Relaxed structures from a DFT study of these cases:
- H2 adsorbed on amorphous Al2O3 with 7.2 OH per nm², carrying the product of O-H* + Mo(NMe2)4 → O-Mo(NMe2)3* + HNMe2
- the reaction Mo(NMe2)3* + H2 → MoH(NMe2)2* + HNMe2 on amorphous Al2O3 with 7.2 OH per nm², carrying the product of O-H* + Mo(NMe2)4 → O-Mo(NMe2)3* + HNMe2

They can include metastable forms and reference structures, such as a clean host or a free molecule. Learned potentials proposed many of the starting structures, and made any amorphous part.

A slab (Al36C6H33MoN3O61, net moment 2 μB), relaxed in r2SCAN+rVV10 with the first 52 atoms held:
140
Lattice="10.3634 0 0 -0.0736 10.699 0 0 0 30" pbc="T T F"
H 0.559 4.656 6
H 9.607 0.713 6.198
H 5.632 10.403 6.731
O 0.467 5.129 6.828
O 9.748 10.666 6.761
H 9.216 6.821 7.071
O 5.081 10.394 7.52
H 5.85 3.325 7.611
H 1.074 0.032 7.696
O 8.667 6.339 7.703
O 9.895 2.857 7.856
O 7.309 9.059 7.923
O 7.394 1.112 8.008
O 5.21 2.731 8.013
O 2.407 3.369 8.13
Al 9.449 4.684 8.081
Al 1.776 5.05 8.104
O 2.843 6.349 8.106
Al 8.641 10.293 8.097
O 1.708 0.529 8.281
Al 1.059 2.227 8.485
Al 5.694 1.061 8.626
O 7.882 4.029 8.639
O 9.609 8.793 8.656
Al 8.473 2.212 8.85
Al 5.698 9.097 8.78
Al 8.071 7.672 8.858
O 3.776 9.044 9.201
Al 3.864 3.176 9.336
O 0.419 4.942 9.326
O 9.387 0.712 9.424
Al 3.141 7.388 9.432
O 4.031 1.361 9.509
O 6.329 7.542 9.528
Al 2.936 10.63 9.5
O 5.972 10.427 9.972
Al 6.879 4.149 10.114
O 0.801 2.328 10.245
O 5.134 4.168 10.174
Al 10.305 8.272 10.16
O 1.593 7.613 10.329
O 9.011 7.104 10.36
O 7.605 2.534 10.503
O 2.728 4.054 10.619
Al 0.226 0.58 10.739
O 4.096 6.629 10.674
Al 0.954 4.024 10.782
O 1.936 10.629 10.955
O 7.274 5.504 11.122
Al 5.875 6.843 11.183
O 9.971 9.604 11.252
Al 4.009 4.947 11.604
Al 8.872 5.945 11.723
Al 5.947 10.13 11.654
O 10.046 4.57 11.951
Al 8.07 1.823 12.069
Al 1.965 7.281 12.1
O 9.789 1.337 12.196
O 6.388 8.419 12.176
O 4.422 10.522 12.498
O 6.998 0.532 12.569
O 2.449 5.65 12.554
O 5.234 5.96 12.61
O 4.549 3.542 12.734
Al 2.572 10.384 12.685
O 0.25 7.502 12.765
Al 10.056 9.194 12.924
O 2.777 8.517 13.061
O 7.713 3.134 13.178
O 2.339 1.447 13.282
O 8.636 6.009 13.543
O 0.92 10.228 13.516
Al 0.478 1.233 13.67
Al 6.059 3.32 13.732
Al 3.521 2.598 13.813
Al 9.603 4.382 13.814
Al 7.005 8.428 13.869
O 8.704 8.976 14.034
Al 5.24 0.193 14.087
O 0.298 2.938 14.3
Al 2.282 5.325 14.296
Al 5.154 6.076 14.314
O 5.094 1.9 14.492
Al 10.027 6.982 14.523
H 1.201 3.274 14.648
O 0.569 5.467 14.555
O 2.674 3.73 14.804
O 3.511 6.519 14.847
O 6.457 9.89 14.757
O 9.515 0.899 14.856
O 6.038 4.649 14.885
O 6.476 7.1 14.855
Al 2.887 8.299 14.917
O 3.687 10.099 14.889
Al 8.109 10.509 15.237
O 1.058 8.017 15.257
O 8.662 4.127 15.382
Al 7.595 5.609 15.437
Al 9.095 2.434 15.771
O 8.904 6.869 15.946
H 3.65 10.226 15.85
O 7.534 1.438 15.996
H 6.633 1.711 16.173
H 0.966 8.155 16.225
O 3.324 8.486 16.641
O 8.557 9.72 16.777
H 4.822 5.652 17.1
H 6.016 3.531 17.19
H 5.703 7.183 17.239
H 3.254 7.69 17.167
O 9.898 2.33 17.3
N 6.888 5.426 17.363
H 0.396 10.431 17.393
H 8.633 10.414 17.443
C 5.635 6.166 17.616
H 10.3 3.119 17.663
Mo 9.093 7.795 17.72
H 7.695 3.524 17.81
C 6.734 4.036 17.836
H 6.525 9.505 17.945
H 7.629 5.834 17.952
H 1.943 9.987 18.115
N 0.503 8.471 18.209
C 0.858 9.895 18.219
H 9.358 6.226 18.451
H 5.408 6.185 18.686
H 6.355 4.026 18.863
H 1.205 6.667 19.044
H 2.39 8.003 19.01
C 6.633 9.135 18.962
N 7.704 8.15 19.057
C 1.336 7.74 19.162
H 0.557 10.375 19.159
H 5.677 8.682 19.256
H 6.812 9.984 19.636
H 1.082 8.01 20.196
C 7.664 7.497 20.358
H 8.483 6.789 20.459
H 6.713 6.963 20.504
H 7.739 8.24 21.163

A slab (Al36C6H33MoN3O61), relaxed in r2SCAN+rVV10 with the first 52 atoms held:
140
Lattice="10.3634 0 0 -0.0736 10.699 0 0 0 30" pbc="T T F"
H 0.559 4.656 6
H 9.607 0.713 6.198
H 5.632 10.403 6.731
O 0.467 5.129 6.828
O 9.748 10.666 6.761
H 9.216 6.821 7.071
O 5.081 10.394 7.52
H 5.85 3.325 7.611
H 1.074 0.032 7.696
O 8.667 6.339 7.703
O 9.895 2.857 7.856
O 7.309 9.059 7.923
O 7.394 1.112 8.008
O 5.21 2.731 8.013
O 2.407 3.369 8.13
Al 9.449 4.684 8.081
Al 1.776 5.05 8.104
O 2.843 6.349 8.106
Al 8.641 10.293 8.097
O 1.708 0.529 8.281
Al 1.059 2.227 8.485
Al 5.694 1.061 8.626
O 7.882 4.029 8.639
O 9.609 8.793 8.656
Al 8.473 2.212 8.85
Al 5.698 9.097 8.78
Al 8.071 7.672 8.858
O 3.776 9.044 9.201
Al 3.864 3.176 9.336
O 0.419 4.942 9.326
O 9.387 0.712 9.424
Al 3.141 7.388 9.432
O 4.031 1.361 9.509
O 6.329 7.542 9.528
Al 2.936 10.63 9.5
O 5.972 10.427 9.972
Al 6.879 4.149 10.114
O 0.801 2.328 10.245
O 5.134 4.168 10.174
Al 10.305 8.272 10.16
O 1.593 7.613 10.329
O 9.011 7.104 10.36
O 7.605 2.534 10.503
O 2.728 4.054 10.619
Al 0.226 0.58 10.739
O 4.096 6.629 10.674
Al 0.954 4.024 10.782
O 1.936 10.629 10.955
O 7.274 5.504 11.122
Al 5.875 6.843 11.183
O 9.971 9.604 11.252
Al 4.009 4.947 11.604
Al 8.88 5.932 11.709
Al 5.931 10.141 11.653
O 10.041 4.546 11.94
Al 8.063 1.827 12.074
Al 1.964 7.28 12.098
O 9.781 1.332 12.206
O 6.376 8.438 12.17
O 4.415 10.531 12.51
O 6.963 0.556 12.578
O 2.46 5.655 12.558
O 5.232 5.97 12.619
O 0.234 7.486 12.737
Al 2.57 10.389 12.683
O 4.561 3.553 12.751
Al 10.063 9.187 12.922
O 2.763 8.522 13.063
O 7.729 3.14 13.195
O 2.349 1.446 13.305
O 8.622 5.972 13.506
O 0.92 10.232 13.513
Al 0.474 1.229 13.682
Al 3.533 2.603 13.829
Al 6.071 3.347 13.763
Al 9.556 4.345 13.805
Al 7.001 8.463 13.856
O 8.689 9.027 14.004
Al 5.265 0.212 14.088
O 0.291 2.928 14.311
Al 2.283 5.328 14.298
Al 5.15 6.104 14.324
O 5.112 1.914 14.51
O 0.566 5.436 14.527
Al 10.014 6.94 14.485
H 1.192 3.281 14.635
O 2.681 3.736 14.816
O 6.481 9.925 14.787
O 9.527 0.892 14.899
O 6.054 4.687 14.912
O 3.499 6.545 14.867
O 6.448 7.157 14.852
Al 2.855 8.312 14.928
O 3.739 10.06 14.914
O 1.009 8.03 15.185
Al 8.149 10.474 15.27
O 8.648 4.109 15.409
Al 7.614 5.65 15.447
Al 9.123 2.432 15.838
O 8.92 6.866 15.843
H 3.698 10.187 15.875
H 0.822 8.303 16.091
O 7.62 1.376 16.18
H 6.72 1.652 16.363
O 3.111 8.544 16.696
O 8.556 9.512 16.77
H 5.269 6.998 17.093
H 5.024 5.247 17.209
H 10.288 5.604 17.177
H 3.081 7.761 17.244
O 9.995 2.394 17.336
H 0.41 2.942 17.44
N 7.042 5.866 17.383
H 8.583 10.141 17.509
C 5.604 6.091 17.601
Mo 8.15 7.644 17.664
H 1.306 6.505 17.838
H 5.9 9.392 17.83
H 6.861 3.846 17.972
H 8.506 4.48 18.05
C 0.314 6.09 18.067
C 7.462 4.731 18.222
N 9.764 7.141 18.521
H 5.389 6.193 18.671
H 9.125 0.853 18.892
H 0.445 5.352 18.868
C 5.984 9.185 18.901
N 7.116 8.302 19.166
H 5.034 8.744 19.228
H 8.783 0.326 19.305
H 7.308 4.949 19.286
H 0.942 8.344 19.313
H 6.105 10.142 19.427
C -0.001 7.88 19.632
H 9.691 8.664 19.976
H 0.225 7.208 20.47
C 7.143 7.916 20.569
H 7.963 7.225 20.756
H 6.203 7.429 20.864
H 7.265 8.795 21.217

A slab (Al36C6H33MoN3O61), relaxed in r2SCAN+rVV10 with the first 52 atoms held:
140
Lattice="10.3634 0 0 -0.0736 10.699 0 0 0 30" pbc="T T F"
H 0.559 4.656 6
H 9.607 0.713 6.198
H 5.632 10.403 6.731
O 0.467 5.129 6.828
O 9.748 10.666 6.761
H 9.216 6.821 7.071
O 5.081 10.394 7.52
H 5.85 3.325 7.611
H 1.074 0.032 7.696
O 8.667 6.339 7.703
O 9.895 2.857 7.856
O 7.309 9.059 7.923
O 7.394 1.112 8.008
O 5.21 2.731 8.013
O 2.407 3.369 8.13
Al 9.449 4.684 8.081
Al 1.776 5.05 8.104
O 2.843 6.349 8.106
Al 8.641 10.293 8.097
O 1.708 0.529 8.281
Al 1.059 2.227 8.485
Al 5.694 1.061 8.626
O 7.882 4.029 8.639
O 9.609 8.793 8.656
Al 8.473 2.212 8.85
Al 5.698 9.097 8.78
Al 8.071 7.672 8.858
O 3.776 9.044 9.201
Al 3.864 3.176 9.336
O 0.419 4.942 9.326
O 9.387 0.712 9.424
Al 3.141 7.388 9.432
O 4.031 1.361 9.509
O 6.329 7.542 9.528
Al 2.936 10.63 9.5
O 5.972 10.427 9.972
Al 6.879 4.149 10.114
O 0.801 2.328 10.245
O 5.134 4.168 10.174
Al 10.305 8.272 10.16
O 1.593 7.613 10.329
O 9.011 7.104 10.36
O 7.605 2.534 10.503
O 2.728 4.054 10.619
Al 0.226 0.58 10.739
O 4.096 6.629 10.674
Al 0.954 4.024 10.782
O 1.936 10.629 10.955
O 7.274 5.504 11.122
Al 5.875 6.843 11.183
O 9.971 9.604 11.252
Al 4.009 4.947 11.604
Al 5.913 10.118 11.647
Al 8.887 5.942 11.711
O 10.039 4.542 11.944
Al 8.037 1.823 12.084
Al 1.977 7.263 12.08
O 9.759 1.333 12.199
O 6.375 8.437 12.205
O 4.408 10.525 12.508
O 6.903 0.563 12.595
O 2.469 5.647 12.568
O 5.232 5.979 12.631
O 0.256 7.432 12.653
Al 2.57 10.393 12.676
O 4.539 3.555 12.756
Al 10.104 9.133 12.901
O 2.743 8.529 13.049
O 7.694 3.133 13.198
O 2.334 1.439 13.319
O 8.59 5.963 13.504
O 0.908 10.232 13.512
Al 0.445 1.223 13.673
Al 3.516 2.602 13.838
Al 6.044 3.347 13.763
Al 9.558 4.375 13.807
Al 7.056 8.429 13.89
Al 5.361 0.223 14.046
O 8.792 8.705 13.961
O 0.271 2.928 14.327
Al 2.234 5.353 14.309
Al 5.129 6.12 14.339
Al 9.904 7.009 14.427
O 5.103 1.908 14.507
O 0.512 5.489 14.53
H 1.195 3.279 14.631
O 2.63 3.744 14.801
O 6.618 9.949 14.805
O 9.469 0.9 14.871
O 6.011 4.679 14.923
O 3.474 6.563 14.882
O 6.428 7.16 14.923
Al 2.815 8.322 14.908
O 3.877 9.975 14.915
O 0.955 8.029 15.117
O 8.644 4.106 15.405
Al 7.554 5.558 15.521
Al 8.125 10.595 15.511
Al 9.209 2.471 15.825
O 8.858 6.854 15.9
H 3.834 10.102 15.876
H 0.804 8.289 16.034
O 7.671 1.475 16.308
H 6.823 1.782 16.628
O 2.893 8.596 16.69
O 8.865 9.568 16.758
H 5.575 8.97 16.966
H 5.229 6.689 17.164
H 2.898 7.801 17.226
H 9.632 9.996 17.158
O 10.172 2.375 17.258
H 0.617 2.884 17.318
H 5.104 4.945 17.426
N 7.089 5.699 17.453
Mo 8.097 7.656 17.51
C 5.649 5.851 17.722
H 6.926 3.668 18.035
H 8.577 4.285 17.985
C 5.631 9.191 18.033
C 7.553 4.551 18.236
H 5.694 10.283 18.157
H 4.694 8.861 18.495
N 6.784 8.555 18.628
H 0.826 9.022 18.716
H 9.822 5.584 18.847
H 5.469 6.032 18.789
N 9.541 7.662 18.765
H 0.928 6.543 19.098
H 9.605 9.753 19.109
C 10.23 8.87 19.231
H 7.489 4.755 19.312
C 10.212 6.489 19.301
C 6.809 8.732 20.067
H 0.09 8.775 20.3
H 6.817 9.802 20.319
H 10.09 6.425 20.392
H 5.914 8.296 20.53
H 7.688 8.258 20.496
H 6.848 5.6 21.608
H 6.622 5.866 22.263

A slab (Al36C6H31MoN3O61), relaxed in r2SCAN+rVV10 with the first 52 atoms held:
138
Lattice="10.3634 0 0 -0.0736 10.699 0 0 0 30" pbc="T T F"
H 0.559 4.656 6
H 9.607 0.713 6.198
H 5.632 10.403 6.731
O 0.467 5.129 6.828
O 9.748 10.666 6.761
H 9.216 6.821 7.071
O 5.081 10.394 7.52
H 5.85 3.325 7.611
H 1.074 0.032 7.696
O 8.667 6.339 7.703
O 9.895 2.857 7.856
O 7.309 9.059 7.923
O 7.394 1.112 8.008
O 5.21 2.731 8.013
O 2.407 3.369 8.13
Al 9.449 4.684 8.081
Al 1.776 5.05 8.104
O 2.843 6.349 8.106
Al 8.641 10.293 8.097
O 1.708 0.529 8.281
Al 1.059 2.227 8.485
Al 5.694 1.061 8.626
O 7.882 4.029 8.639
O 9.609 8.793 8.656
Al 8.473 2.212 8.85
Al 5.698 9.097 8.78
Al 8.071 7.672 8.858
O 3.776 9.044 9.201
Al 3.864 3.176 9.336
O 0.419 4.942 9.326
O 9.387 0.712 9.424
Al 3.141 7.388 9.432
O 4.031 1.361 9.509
O 6.329 7.542 9.528
Al 2.936 10.63 9.5
O 5.972 10.427 9.972
Al 6.879 4.149 10.114
O 0.801 2.328 10.245
O 5.134 4.168 10.174
Al 10.305 8.272 10.16
O 1.593 7.613 10.329
O 9.011 7.104 10.36
O 7.605 2.534 10.503
O 2.728 4.054 10.619
Al 0.226 0.58 10.739
O 4.096 6.629 10.674
Al 0.954 4.024 10.782
O 1.936 10.629 10.955
O 7.274 5.504 11.122
Al 5.875 6.843 11.183
O 9.971 9.604 11.252
Al 4.009 4.947 11.604
Al 5.913 10.118 11.648
Al 8.887 5.942 11.711
O 10.039 4.542 11.943
Al 8.038 1.823 12.084
Al 1.978 7.264 12.08
O 9.76 1.332 12.2
O 6.377 8.438 12.205
O 4.409 10.526 12.509
O 6.905 0.562 12.595
O 2.469 5.646 12.567
O 5.232 5.978 12.63
O 0.256 7.433 12.654
Al 2.571 10.393 12.676
O 4.54 3.554 12.755
Al 10.104 9.134 12.901
O 2.744 8.529 13.049
O 7.695 3.134 13.197
O 2.334 1.438 13.32
O 8.59 5.963 13.504
O 0.909 10.232 13.512
Al 0.446 1.222 13.675
Al 3.517 2.601 13.837
Al 6.045 3.345 13.762
Al 9.557 4.374 13.807
Al 7.057 8.432 13.89
Al 5.363 0.223 14.049
O 8.793 8.708 13.963
O 0.272 2.928 14.327
Al 2.235 5.352 14.308
Al 5.129 6.121 14.337
Al 9.905 7.008 14.428
O 5.103 1.907 14.505
O 0.513 5.488 14.53
H 1.196 3.279 14.63
O 2.632 3.744 14.8
O 6.622 9.951 14.808
O 9.476 0.9 14.88
O 6.011 4.679 14.919
O 3.474 6.562 14.881
O 6.426 7.161 14.92
Al 2.817 8.321 14.908
O 3.88 9.974 14.916
O 0.956 8.028 15.119
O 8.644 4.106 15.405
Al 7.552 5.557 15.517
Al 8.13 10.593 15.517
Al 9.213 2.473 15.831
O 8.854 6.853 15.897
H 3.84 10.098 15.878
H 0.801 8.297 16.033
O 7.68 1.473 16.316
H 6.843 1.772 16.67
O 2.903 8.592 16.691
O 8.862 9.56 16.767
H 5.593 9.012 16.99
H 5.229 6.717 17.145
H 2.901 7.796 17.224
H 9.623 9.989 17.179
O 10.174 2.4 17.268
H 0.62 2.91 17.316
H 5.077 4.973 17.396
N 7.072 5.697 17.446
Mo 8.092 7.642 17.513
C 5.632 5.869 17.701
H 6.862 3.672 18.033
H 8.528 4.252 17.99
C 5.645 9.202 18.063
C 7.509 4.541 18.235
H 5.718 10.29 18.218
H 4.702 8.868 18.509
N 6.789 8.538 18.645
H 0.837 8.963 18.695
H 9.779 5.529 18.804
H 5.446 6.047 18.767
N 9.543 7.612 18.758
H 0.917 6.445 18.994
H 9.629 9.694 19.137
C 10.212 6.418 19.249
C 10.252 8.804 19.229
H 7.444 4.75 19.311
C 6.808 8.671 20.089
H 10.14 6.343 20.344
H 0.135 8.69 20.291
H 6.809 9.732 20.376
H 5.914 8.216 20.535
H 7.69 8.189 20.505

A slab (Al36C6H31MoN3O61), relaxed in r2SCAN+rVV10 with the first 52 atoms held:
138
Lattice="10.3634 0 0 -0.0736 10.699 0 0 0 30" pbc="T T F"
H 0.559 4.656 6
H 9.607 0.713 6.198
H 5.632 10.403 6.731
O 0.467 5.129 6.828
O 9.748 10.666 6.761
H 9.216 6.821 7.071
O 5.081 10.394 7.52
H 5.85 3.325 7.611
H 1.074 0.032 7.696
O 8.667 6.339 7.703
O 9.895 2.857 7.856
O 7.309 9.059 7.923
O 7.394 1.112 8.008
O 5.21 2.731 8.013
O 2.407 3.369 8.13
Al 9.449 4.684 8.081
Al 1.776 5.05 8.104
O 2.843 6.349 8.106
Al 8.641 10.293 8.097
O 1.708 0.529 8.281
Al 1.059 2.227 8.485
Al 5.694 1.061 8.626
O 7.882 4.029 8.639
O 9.609 8.793 8.656
Al 8.473 2.212 8.85
Al 5.698 9.097 8.78
Al 8.071 7.672 8.858
O 3.776 9.044 9.201
Al 3.864 3.176 9.336
O 0.419 4.942 9.326
O 9.387 0.712 9.424
Al 3.141 7.388 9.432
O 4.031 1.361 9.509
O 6.329 7.542 9.528
Al 2.936 10.63 9.5
O 5.972 10.427 9.972
Al 6.879 4.149 10.114
O 0.801 2.328 10.245
O 5.134 4.168 10.174
Al 10.305 8.272 10.16
O 1.593 7.613 10.329
O 9.011 7.104 10.36
O 7.605 2.534 10.503
O 2.728 4.054 10.619
Al 0.226 0.58 10.739
O 4.096 6.629 10.674
Al 0.954 4.024 10.782
O 1.936 10.629 10.955
O 7.274 5.504 11.122
Al 5.875 6.843 11.183
O 9.971 9.604 11.252
Al 4.009 4.947 11.604
Al 5.913 10.118 11.648
Al 8.887 5.942 11.711
O 10.039 4.542 11.943
Al 8.038 1.823 12.084
Al 1.978 7.263 12.08
O 9.76 1.332 12.2
O 6.377 8.438 12.205
O 4.409 10.526 12.509
O 6.904 0.562 12.595
O 2.469 5.646 12.567
O 5.232 5.979 12.63
O 0.257 7.433 12.654
Al 2.571 10.393 12.676
O 4.54 3.554 12.755
Al 10.105 9.133 12.901
O 2.744 8.529 13.048
O 7.695 3.134 13.197
O 2.335 1.438 13.321
O 8.59 5.964 13.504
O 0.909 10.232 13.512
Al 0.446 1.222 13.675
Al 3.517 2.601 13.838
Al 6.045 3.346 13.762
Al 9.557 4.375 13.807
Al 7.058 8.432 13.89
Al 5.364 0.223 14.048
O 8.794 8.706 13.963
O 0.272 2.928 14.327
Al 2.234 5.353 14.308
Al 5.129 6.121 14.337
Al 9.904 7.009 14.427
O 5.103 1.907 14.506
O 0.513 5.489 14.53
H 1.196 3.279 14.63
O 2.631 3.744 14.8
O 6.623 9.951 14.809
O 9.477 0.9 14.88
O 6.011 4.68 14.92
O 3.474 6.562 14.881
O 6.427 7.161 14.92
Al 2.817 8.322 14.907
O 3.881 9.973 14.916
O 0.956 8.028 15.118
O 8.644 4.107 15.404
Al 7.552 5.558 15.517
Al 8.13 10.595 15.518
Al 9.214 2.474 15.83
O 8.855 6.853 15.9
H 3.839 10.1 15.877
H 0.803 8.294 16.032
O 7.679 1.476 16.312
H 6.84 1.779 16.66
O 2.9 8.592 16.69
O 8.865 9.564 16.767
H 5.592 8.997 16.984
H 5.233 6.718 17.146
H 2.886 7.795 17.222
H 9.634 9.989 17.166
O 10.174 2.4 17.267
H 0.616 2.916 17.319
H 5.079 4.974 17.397
N 7.075 5.695 17.446
Mo 8.096 7.644 17.514
C 5.635 5.869 17.702
H 6.863 3.667 18.017
H 8.529 4.247 17.987
C 5.642 9.193 18.057
C 7.508 4.535 18.23
H 5.707 10.282 18.207
H 4.702 8.853 18.504
N 6.79 8.539 18.643
H 0.851 8.949 18.687
H 5.451 6.047 18.768
N 9.543 7.617 18.766
H 9.733 5.53 18.876
H 0.896 6.418 18.993
H 9.652 9.702 19.121
C 10.265 8.807 19.223
H 7.436 4.735 19.306
C 10.198 6.424 19.278
C 6.809 8.68 20.086
H 0.147 8.703 20.287
H 10.155 6.388 20.376
H 6.809 9.743 20.366
H 5.916 8.227 20.534
H 7.692 8.202 20.504

A slab (Al36C4H26MoN2O61, net moment 2 μB), relaxed in r2SCAN+rVV10 with the first 52 atoms held:
130
Lattice="10.3634 0 0 -0.0736 10.699 0 0 0 30" pbc="T T F"
H 0.559 4.656 6
H 9.607 0.713 6.198
H 5.632 10.403 6.731
O 0.467 5.129 6.828
O 9.748 10.666 6.761
H 9.216 6.821 7.071
O 5.081 10.394 7.52
H 5.85 3.325 7.611
H 1.074 0.032 7.696
O 8.667 6.339 7.703
O 9.895 2.857 7.856
O 7.309 9.059 7.923
O 7.394 1.112 8.008
O 5.21 2.731 8.013
O 2.407 3.369 8.13
Al 9.449 4.684 8.081
Al 1.776 5.05 8.104
O 2.843 6.349 8.106
Al 8.641 10.293 8.097
O 1.708 0.529 8.281
Al 1.059 2.227 8.485
Al 5.694 1.061 8.626
O 7.882 4.029 8.639
O 9.609 8.793 8.656
Al 8.473 2.212 8.85
Al 5.698 9.097 8.78
Al 8.071 7.672 8.858
O 3.776 9.044 9.201
Al 3.864 3.176 9.336
O 0.419 4.942 9.326
O 9.387 0.712 9.424
Al 3.141 7.388 9.432
O 4.031 1.361 9.509
O 6.329 7.542 9.528
Al 2.936 10.63 9.5
O 5.972 10.427 9.972
Al 6.879 4.149 10.114
O 0.801 2.328 10.245
O 5.134 4.168 10.174
Al 10.305 8.272 10.16
O 1.593 7.613 10.329
O 9.011 7.104 10.36
O 7.605 2.534 10.503
O 2.728 4.054 10.619
Al 0.226 0.58 10.739
O 4.096 6.629 10.674
Al 0.954 4.024 10.782
O 1.936 10.629 10.955
O 7.274 5.504 11.122
Al 5.875 6.843 11.183
O 9.971 9.604 11.252
Al 4.009 4.947 11.604
Al 8.878 5.927 11.694
Al 5.927 10.135 11.653
O 10.062 4.57 11.948
Al 8.05 1.817 12.074
Al 1.967 7.291 12.107
O 9.778 1.336 12.201
O 6.379 8.43 12.167
O 4.413 10.525 12.514
O 7 0.51 12.561
O 2.459 5.662 12.56
O 5.235 5.966 12.618
Al 2.561 10.39 12.692
O 4.538 3.565 12.756
O 0.248 7.511 12.77
Al 10.044 9.207 12.925
O 2.759 8.528 13.083
O 7.649 3.124 13.155
O 2.338 1.44 13.284
O 8.647 5.979 13.502
O 0.904 10.236 13.53
Al 0.459 1.236 13.686
Al 3.511 2.597 13.814
Al 6.036 3.318 13.771
Al 9.709 4.371 13.805
Al 7.003 8.493 13.852
O 8.712 8.969 14.045
Al 5.23 0.205 14.107
O 0.36 2.944 14.271
Al 2.309 5.34 14.306
Al 5.147 6.106 14.326
O 5.071 1.908 14.497
O 0.595 5.496 14.544
Al 10.058 7.016 14.525
H 1.27 3.264 14.641
O 2.683 3.741 14.807
O 6.499 7.122 14.792
O 6.465 9.926 14.774
O 9.481 0.938 14.882
O 6.083 4.695 14.91
O 3.517 6.545 14.867
O 3.7 10.092 14.922
Al 2.869 8.32 14.953
Al 7.681 5.638 15.08
O 8.677 4.127 15.31
O 1.036 8.04 15.29
Al 8.102 10.527 15.325
Al 9.068 2.462 15.828
O 8.867 6.795 15.869
H 3.693 10.19 15.889
O 7.522 1.466 16.064
H 0.933 8.143 16.263
H 6.707 1.679 16.52
O 3.257 8.509 16.682
O 8.492 9.634 16.812
H 3.317 7.711 17.206
O 9.957 2.413 17.296
H 8.535 10.253 17.549
H 6.299 9.09 17.621
H 10.151 3.238 17.742
Mo 8.935 7.569 17.709
H 0.232 10.288 17.672
H 9.239 5.978 18.31
N 0.32 8.262 18.315
H 1.777 9.767 18.332
C 0.692 9.675 18.444
H 5.288 8.061 18.633
C 6.233 8.618 18.599
N 7.351 7.713 18.828
H 0.99 6.4 19.046
H 2.219 7.694 19.027
C 1.161 7.461 19.206
H 6.18 9.394 19.375
H 0.414 10.075 19.428
H 6.212 6.318 19.93
C 7.127 6.919 20.028
H 7.966 6.252 20.207
H 0.956 7.695 20.259
H 6.999 7.573 20.901
